Relaxed surfaces of La3Ir2O (C2/c)

Miller indices refer to the conventional cell with roughly a = 12.0 Å, b = 6.3 Å, c = 7.7 Å, beta = 101.6°. A slab's termination, or an adsorbate's site, needn't be the most stable one. Unless it was free, the lattice is the bulk crystal's, which may come from another functional.

A (110) slab (8 Ir, 12 La and 4 O atoms), relaxed in RPBE with the first 8 atoms held:
24
Lattice="6.85 0 0 -1.2849 7.7103 0 0 0 26.389" pbc="T T F"
La 2.857 6.377 11.768
Ir 1.589 0.081 11.929
La 2.928 2.426 12.837
O 5.168 1.701 12.906
O 4.217 5.504 13.483
La -0.393 4.779 13.552
Ir 0.946 7.125 14.46
La 6.528 0.829 14.621
La 2.593 5.355 8.043
O 0.774 6.612 8.172
La 2.709 1.051 9.088
Ir 3.909 7.498 9.141
La -0.7 5.756 9.793
Ir 3.841 3.637 9.992
La 6.213 1.955 10.825
Ir 1.368 4.035 10.79
Ir 1.167 3.17 15.599
La 3.172 5.251 15.564
Ir 5.544 3.568 16.397
La 3.235 1.45 16.596
Ir 4.191 7.417 17.248
La -0.174 6.154 17.301
O 1.761 0.593 18.217
La -0.058 1.851 18.346

A (110) slab with C added as an adsorbate (1 C, 8 Ir, 12 La and 4 O atoms), relaxed in RPBE with the first 12 atoms held:
25
Lattice="6.85 0 0 -1.2849 7.7103 0 0 0 26.389" pbc="T T F"
La 2.593 5.355 6.793
O 0.774 6.612 6.922
La 2.709 1.051 7.838
Ir 3.909 7.498 7.891
La -0.7 5.756 8.543
Ir 3.841 3.637 8.742
Ir 1.368 4.035 9.54
La 6.213 1.955 9.575
La 2.857 6.377 10.518
Ir 1.589 0.081 10.679
La 2.928 2.426 11.587
O 5.168 1.701 11.656
O 4.317 6.006 12.316
La -0.546 4.752 12.359
Ir 0.777 7.123 13.254
La 6.35 0.772 13.375
La 2.936 5.591 14.182
C 3.078 3.143 14.603
Ir 1.107 3.126 14.68
Ir 5.033 3.243 14.764
La 3.024 0.905 15.739
La -0.43 5.757 16.09
Ir 3.965 7.068 16.339
La 6.561 1.649 17.074
O 1.378 0.193 17.184

A (110) slab with C added as an adsorbate (1 C, 8 Ir, 12 La and 4 O atoms), relaxed in RPBE with the first 12 atoms held:
25
Lattice="6.85 0 0 -1.2849 7.7103 0 0 0 26.389" pbc="T T F"
La 2.593 5.355 6.793
O 0.774 6.612 6.922
La 2.709 1.051 7.838
Ir 3.909 7.498 7.891
La -0.7 5.756 8.543
Ir 3.841 3.637 8.742
Ir 1.368 4.035 9.54
La 6.213 1.955 9.575
La 2.857 6.377 10.518
Ir 1.589 0.081 10.679
La 2.928 2.426 11.587
O 5.168 1.701 11.656
La -0.384 5.055 12.349
O 4.241 5.958 12.512
La 6.26 0.741 13.4
Ir 0.82 7.45 13.488
Ir 1.385 2.994 13.818
La 2.956 5.358 14.407
Ir 6.246 3.613 15.282
La 3.069 1.722 15.719
C 4.594 3.916 15.991
Ir 3.942 7.493 16.229
La -0.365 6.457 16.261
O 1.526 0.846 17.285
La 6.452 1.861 17.528

A (110) slab with CH3 added as an adsorbate (1 C, 3 H, 8 Ir, 12 La and 4 O atoms), relaxed in RPBE with the first 12 atoms held:
28
Lattice="6.85 0 0 -1.2849 7.7103 0 0 0 26.389" pbc="T T F"
La 2.593 5.355 6.793
O 0.774 6.612 6.922
La 2.709 1.051 7.838
Ir 3.909 7.498 7.891
La -0.7 5.756 8.543
Ir 3.841 3.637 8.742
Ir 1.368 4.035 9.54
La 6.213 1.955 9.575
La 2.857 6.377 10.518
Ir 1.589 0.081 10.679
La 2.928 2.426 11.587
O 5.168 1.701 11.656
La -0.434 4.811 12.347
O 4.297 5.884 12.371
La 6.496 0.7 13.243
Ir 0.953 7.113 13.227
Ir 1.179 3.11 14.262
La 3.149 5.282 14.392
Ir 5.541 3.546 15.006
La 3.209 1.36 15.341
La -0.297 6.128 16.113
Ir 4.008 7.269 16.307
O 1.654 0.586 16.93
La -0.182 1.787 17.041
H 2.613 5.436 17.843
C 3.127 6.395 18.062
H 2.381 7.066 18.52
H 3.873 6.151 18.84

A (110) slab with CH3 added as an adsorbate (1 C, 3 H, 8 Ir, 12 La and 4 O atoms), relaxed in RPBE with the first 12 atoms held:
28
Lattice="6.85 0 0 -1.2849 7.7103 0 0 0 26.389" pbc="T T F"
La 2.593 5.355 6.793
O 0.774 6.612 6.922
La 2.709 1.051 7.838
Ir 3.909 7.498 7.891
La -0.7 5.756 8.543
Ir 3.841 3.637 8.742
Ir 1.368 4.035 9.54
La 6.213 1.955 9.575
La 2.857 6.377 10.518
Ir 1.589 0.081 10.679
La 2.928 2.426 11.587
O 5.168 1.701 11.656
O 4.122 5.265 12.207
La -0.417 4.818 12.294
Ir 0.952 7.138 13.26
La 6.543 0.944 13.368
La 3.172 5.236 14.331
Ir 1.01 3.274 14.36
La 3.174 1.496 15.382
Ir 5.43 3.661 15.514
Ir 4.13 7.497 15.87
La -0.162 6.198 16.029
O 1.722 0.594 16.987
H 3.016 3.825 17.083
La -0.133 1.808 17.169
C 4.112 3.708 17.271
H 4.152 2.793 17.917
H 4.351 4.543 17.95

A (110) slab (8 Ir, 12 La and 4 O atoms), relaxed in RPBE with the first 12 atoms held:
24
Lattice="6.85 0 0 -1.2849 7.7103 0 0 0 26.389" pbc="T T F"
La 2.593 5.355 6.793
O 0.774 6.612 6.922
La 2.709 1.051 7.838
Ir 3.909 7.498 7.891
La -0.7 5.756 8.543
Ir 3.841 3.637 8.742
Ir 1.368 4.035 9.54
La 6.213 1.955 9.575
La 2.857 6.377 10.518
Ir 1.589 0.081 10.679
La 2.928 2.426 11.587
O 5.168 1.701 11.656
O 4.148 5.394 12.227
La -0.432 4.832 12.321
Ir 0.939 7.165 13.245
La 6.506 0.898 13.372
La 3.136 5.268 14.334
Ir 1.134 3.211 14.381
Ir 5.51 3.603 15.16
La 3.203 1.483 15.367
Ir 4.163 7.464 15.988
La -0.208 6.197 16.062
O 1.728 0.628 16.993
La -0.089 1.888 17.111
